Relaxed surfaces of NaHgInZn2Te5 (P212121)

Miller indices refer to the conventional cell with roughly a = 10.8 Å, b = 10.6 Å, c = 10.7 Å. A slab's termination, or an adsorbate's site, needn't be the most stable one. Unless it was free, the lattice is the bulk crystal's, which may come from another functional.

A (111) slab (8 Hg, 8 In, 8 Na, 40 Te and 16 Zn atoms), relaxed in r2SCAN+rVV10 with the first 30 atoms held:
80
Lattice="15.0483 0 0 7.4995 13.1574 0 0 0 27.1489" pbc="T T F"
Na 7.563 4.771 11.396
Te 18.22 12.122 11.443
Te 16.174 4.608 11.489
Te 10.901 10.109 11.487
Hg 8.687 8.354 11.606
Hg 10.21 1.709 11.702
Hg 3.866 3.828 11.735
Te 15 0.273 11.876
Te 6.386 9.673 12.532
Te 12.51 3.034 12.618
Te 3.868 1.191 12.701
Zn 6.361 0.213 12.829
In 11.972 5.798 12.836
Zn 19.457 7.872 12.792
Te 7.996 2.204 13.389
Te 5.225 5.507 13.523
Te 9.343 6.379 13.566
Hg 15.03 9.119 13.582
Na 17.041 5.692 14.412
Te 17.77 9.158 14.399
Na 16.904 12.276 14.405
Te 13.672 11.377 14.539
Te 13.936 6.726 14.617
Na 11.334 9.127 14.584
Zn 2.631 1.147 15.087
Zn 13.183 2.207 15.079
In 6.924 10.833 15.051
Te 15.725 2.86 15.293
Te 9.553 11.72 15.343
Te 20.008 12.826 15.304
Te 2.791 0.016 8.121
Hg 14.989 0.248 8.055
Te 21.056 11.039 8.233
Te 13.864 2.768 8.267
Na 8.982 10.288 8.611
Na 1.905 3.011 8.712
Na 11.819 0.45 8.784
Te 9.68 2.912 9.027
Te 8.16 7.174 9.027
Te 5.104 3.93 9.071
In 16.534 6.482 9.189
Zn 10.026 5.479 9.403
Zn 5.708 6.46 9.449
In 7.106 2.081 9.516
Te 12.42 6.143 9.99
Te 13.907 12.69 10.148
Te 18.92 8.008 10.16
Zn 12.683 8.677 10.406
Zn 16.04 11.305 10.523
Te 15.216 8.879 10.662
Zn 14.458 2.674 10.812
Zn 20.97 11.559 10.761
In 9.974 12.822 10.841
Te 4.914 2.01 16.122
Zn 5.124 4.683 16.091
In 8.854 2.592 16.173
Te 11.403 3.78 16.219
Zn 8.749 6.92 16.247
Te 6.514 8.383 16.316
In 17.582 8.434 17.131
Zn 14.413 11.521 17.082
Te 7.513 4.794 17.232
Zn 13.25 7.274 17.165
Te 8.732 0.228 17.614
Na 15.087 0.405 17.561
Te 3.322 5.792 17.637
Te 10.729 7.893 17.603
Hg 16.084 4.101 17.879
Te 14.991 9.101 17.976
Hg 18.981 12.614 18.023
Hg 10.16 10.621 18.072
In 3.903 1.087 18.5
Zn 12.618 3.304 18.46
Zn 6.297 9.803 18.47
Te 13.921 5.45 18.97
Te 12.572 11.833 18.998
Te 18.855 10.007 19.079
Te 12.853 1.144 19.73
Te 1.728 2.042 19.726
Te 7.991 11.209 19.677
